Relaxed structures from a DFT study of an α-In2Se3-type monolayer of Ga2S3; at +4% biaxial strain

They can include metastable forms, forms that only their symmetry keeps from distorting, and reference structures, such as a clean host or a free molecule. Many lattices were held, and may come from another functional.

A free-standing sheet (2 Ga and 3 S atoms), relaxed in r2SCAN+rVV10:
5
Lattice="3.2361 -1.8683 0 3.2361 1.8683 0 0 0 20" pbc="T T F"
S 5.178 0 7.269
Ga 0.863 0 8.318
S 3.02 0 10
Ga 5.178 0 11.682
S 0.863 0 12.731

A free-standing sheet (2 Ga and 3 S atoms), relaxed in r2SCAN+rVV10:
5
Lattice="3.2361 -1.8683 0 3.2361 1.8683 0 0 0 20" pbc="T T F"
S 3.222 1.844 7.123
Ga 2.143 -0.025 8.098
S 2.158 0.001 10.294
Ga 4.329 0.026 11.811
S 3.249 -1.846 12.889

A free-standing sheet (2 Ga and 3 S atoms), relaxed in r2SCAN+rVV10:
5
Lattice="3.2361 -1.8683 0 3.2361 1.8683 0 0 0 20" pbc="T T F"
S 0.028 0 7.08
Ga 2.187 0 8.055
S 2.156 0 10.251
Ga 4.284 0 11.768
S 6.446 0 12.846

A free-standing sheet (2 Ga and 3 S atoms), relaxed in r2SCAN+rVV10:
5
Lattice="3.2361 -1.8683 0 3.2361 1.8683 0 0 0 20" pbc="T T F"
S 2.589 0 7.115
Ga 4.746 0 8.09
S 4.746 0 10.288
Ga 2.589 0 11.807
S 0.431 0 12.884

A free-standing sheet (2 Ga and 3 S atoms), relaxed in r2SCAN+rVV10:
5
Lattice="3.2361 -1.8683 0 3.2361 1.8683 0 0 0 20" pbc="T T F"
S 2.565 -1.203 7.027
Ga 1.444 0.681 8.022
S 2.379 0.37 10
Ga 4.878 -0.844 11.978
S 3.835 0.996 12.973

A free-standing sheet (2 Ga and 3 S atoms), relaxed in r2SCAN+rVV10 while held at one point of the path of reversal:
5
Lattice="3.2361 -1.8683 0 3.2361 1.8683 0 0 0 20" pbc="T T F"
S 2.565 -1.205 7.032
Ga 1.444 0.68 8.028
S 2.381 0.372 10.005
Ga 4.878 -0.844 11.983
S 3.835 0.997 12.978

A free-standing sheet (2 Ga and 3 S atoms), relaxed in r2SCAN:
5
Lattice="3.2494 -1.8761 0 3.2494 1.8761 0 0 0 20" pbc="T T F"
S 5.199 0 7.269
Ga 0.867 0 8.313
S 3.033 0 10
Ga 5.199 0 11.687
S 0.867 0 12.731

A free-standing sheet (2 Ga and 3 S atoms), relaxed in r2SCAN:
5
Lattice="3.2494 -1.8761 0 3.2494 1.8761 0 0 0 20" pbc="T T F"
S 3.235 1.853 7.125
Ga 2.152 -0.023 8.095
S 2.167 0 10.293
Ga 4.348 0.025 11.814
S 3.262 -1.854 12.887

A free-standing sheet (2 Ga and 3 S atoms), relaxed in r2SCAN:
5
Lattice="3.2494 -1.8761 0 3.2494 1.8761 0 0 0 20" pbc="T T F"
S 6.441 0 7.082
Ga 2.107 0 8.052
S 2.167 0 10.25
Ga 4.396 0 11.771
S 0.053 0 12.845

A free-standing sheet (2 Ga and 3 S atoms), relaxed in r2SCAN:
5
Lattice="3.2494 -1.8761 0 3.2494 1.8761 0 0 0 20" pbc="T T F"
S 2.6 0 7.117
Ga 4.766 0 8.087
S 4.766 0 10.288
Ga 2.6 0 11.81
S 0.433 0 12.882

A free-standing sheet (2 Ga and 3 S atoms), relaxed in r2SCAN:
5
Lattice="3.2494 -1.8761 0 3.2494 1.8761 0 0 0 20" pbc="T T F"
S 2.584 -1.202 7.024
Ga 1.458 0.689 8.013
S 2.375 0.38 10
Ga 4.898 -0.856 11.987
S 3.849 0.99 12.976

A free-standing sheet (2 Ga and 3 S atoms), relaxed in r2SCAN while held at one point of the path of reversal:
5
Lattice="3.2494 -1.8761 0 3.2494 1.8761 0 0 0 20" pbc="T T F"
S 2.583 -1.203 7.029
Ga 1.457 0.688 8.018
S 2.375 0.379 10.005
Ga 4.899 -0.855 11.992
S 3.85 0.991 12.981

A free-standing sheet (2 Ga and 3 S atoms), relaxed in PBEsol:
5
Lattice="3.2304 -1.8651 0 3.2304 1.8651 0 0 0 20" pbc="T T F"
S 5.169 0 7.278
Ga 0.861 0 8.334
S 3.015 0 10
Ga 5.169 0 11.666
S 0.861 0 12.722

A free-standing sheet (2 Ga and 3 S atoms), relaxed in PBEsol:
5
Lattice="3.2304 -1.8651 0 3.2304 1.8651 0 0 0 20" pbc="T T F"
S 6.46 0 7.076
Ga 2.153 0 8.062
S 2.153 0 10.264
Ga 4.308 0 11.756
S 0.001 0 12.842

A free-standing sheet (2 Ga and 3 S atoms), relaxed in PBEsol:
5
Lattice="3.2304 -1.8651 0 3.2304 1.8651 0 0 0 20" pbc="T T F"
S 2.584 0 7.116
Ga 4.738 0 8.102
S 4.738 0 10.305
Ga 2.584 0 11.8
S 0.431 0 12.883

A free-standing sheet (2 Ga and 3 S atoms), relaxed in PBEsol:
5
Lattice="3.2304 -1.8651 0 3.2304 1.8651 0 0 0 20" pbc="T T F"
S 2.54 -1.218 7.038
Ga 1.419 0.662 8.044
S 2.409 0.35 10
Ga 4.875 -0.814 11.956
S 3.832 1.02 12.962

A free-standing sheet (2 Ga and 3 S atoms), relaxed in PBEsol while held at one point of the path of reversal:
5
Lattice="3.2304 -1.8651 0 3.2304 1.8651 0 0 0 20" pbc="T T F"
S 2.541 -1.216 7.043
Ga 1.42 0.663 8.049
S 2.409 0.35 10.005
Ga 4.874 -0.816 11.961
S 3.831 1.019 12.967

A free-standing sheet (2 Ga and 3 S atoms), relaxed in LDA:
5
Lattice="3.2016 -1.8484 0 3.2016 1.8484 0 0 0 20" pbc="T T F"
S 5.123 0 7.298
Ga 0.854 0 8.348
S 2.988 0 10
Ga 5.123 0 11.652
S 0.854 0 12.702

A free-standing sheet (2 Ga and 3 S atoms), relaxed in LDA:
5
Lattice="3.2016 -1.8484 0 3.2016 1.8484 0 0 0 20" pbc="T T F"
S 0 0 7.096
Ga 2.134 0 8.075
S 2.134 0 10.263
Ga 4.269 0 11.743
S 0 0 12.824

A free-standing sheet (2 Ga and 3 S atoms), relaxed in LDA:
5
Lattice="3.2016 -1.8484 0 3.2016 1.8484 0 0 0 20" pbc="T T F"
S 2.561 0 7.135
Ga 4.696 0 8.113
S 4.696 0 10.303
Ga 2.561 0 11.785
S 0.427 0 12.863

A free-standing sheet (2 Ga and 3 S atoms), relaxed in LDA:
5
Lattice="3.2016 -1.8484 0 3.2016 1.8484 0 0 0 20" pbc="T T F"
S 2.502 -1.225 7.066
Ga 1.393 0.635 8.064
S 2.398 0.34 10
Ga 4.842 -0.785 11.936
S 3.806 1.034 12.934

A free-standing sheet (2 Ga and 3 S atoms), relaxed in LDA while held at one point of the path of reversal:
5
Lattice="3.2016 -1.8484 0 3.2016 1.8484 0 0 0 20" pbc="T T F"
S 2.503 -1.222 7.07
Ga 1.394 0.638 8.068
S 2.397 0.339 10.005
Ga 4.841 -0.787 11.942
S 3.805 1.032 12.94
